Relaxed crystal structures

La3AcO4Cl4 (Pmm2), relaxed in HSE06:
{"group": "Pmm2", "cell": {"a": 4.148, "b": 8.29, "c": 7.004}, "sites": [["La", "1a", 0, 0, 0], ["La", "2h", 0.5, 0.2487, 0.3398], ["Ac", "1b", 0, 0.5, 0.9854], ["O", "1c", 0.5, 0, 0.169], ["O", "1d", 0.5, 0.5, 0.1728], ["O", "2g", 0, 0.2455, 0.1706], ["Cl", "1a", 0, 0, 0.538], ["Cl", "1b", 0, 0.5, 0.5322], ["Cl", "2h", 0.5, 0.2466, 0.7977]]}

LaHfTaO6 (Cm), relaxed in HSE06:
{"group": "Im", "cell": {"a": 11.788, "b": 3.459, "c": 5.757, "beta": 101.12}, "sites": [["La", "2a", 0, 0, 0], ["Hf", "2a", 0.3541, 0, -0.0522], ["Ta", "2a", 0.6484, 0, 1.0632], ["O", "2a", 0.5168, 0, 0.2202], ["O", "2a", 0.5011, 0, 0.7872], ["O", "2a", 0.1608, 0, 0.394], ["O", "2a", 0.1785, 0, 0.8258], ["O", "2a", 0.8175, 0, 0.1718], ["O", "2a", 0.846, 0, 0.6366]]}

La2HfWO8 (C2), relaxed in HSE06:
{"group": "I2", "cell": {"a": 5.63, "b": 11.481, "c": 5.177, "beta": 95.97}, "sites": [["La", "2a", 0, 0.633, 0], ["La", "2b", 0, 0.366, 0.5], ["W", "2a", 0, 0.0896, 0], ["Hf", "2b", 0, 0.8971, 0.5], ["O", "4c", 0.219, 0.032, 0.7876], ["O", "4c", 0.1445, 0.196, 0.215], ["O", "4c", 0.7631, 0.9706, 0.7276], ["O", "4c", 0.8428, 0.7889, 0.2424]]}
